Relaxed crystal structures

IrSb (P63/mmc), relaxed in PBEsol:
{"group": "P6_3/mmc", "cell": {"a": 4.016, "c": 5.527}, "sites": [["Ir", "2a", 0, 0, 0], ["Sb", "2c", "1/3", "2/3", 0.25]]}

IrSi (Pnma), relaxed in PBEsol:
{"group": "Pnma", "cell": {"a": 5.532, "b": 3.229, "c": 6.267}, "sites": [["Ir", "4c", 0.0039, 0.25, 0.2042], ["Si", "4c", 0.1823, 0.25, 0.5626]]}

TaIr (P4/mmm), relaxed in PBEsol:
{"group": "P4/mmm", "cell": {"a": 2.852, "c": 3.839}, "sites": [["Ta", "1a", 0, 0, 0], ["Ir", "1d", 0.5, 0.5, 0.5]]}

ScIr (Pm-3m), relaxed in PBEsol:
{"group": "Pm-3m", "cell": {"a": 3.189}, "sites": [["Sc", "1a", 0, 0, 0], ["Ir", "1b", 0.5, 0.5, 0.5]]}

TiIr (Cmmm), relaxed in r2SCAN:
{"group": "Cmmm", "cell": {"a": 5.936, "b": 6.846, "c": 2.922}, "sites": [["Ti", "4g", 0.2307, 0, 0], ["Ir", "4j", 0, 0.2755, 0.5]]}
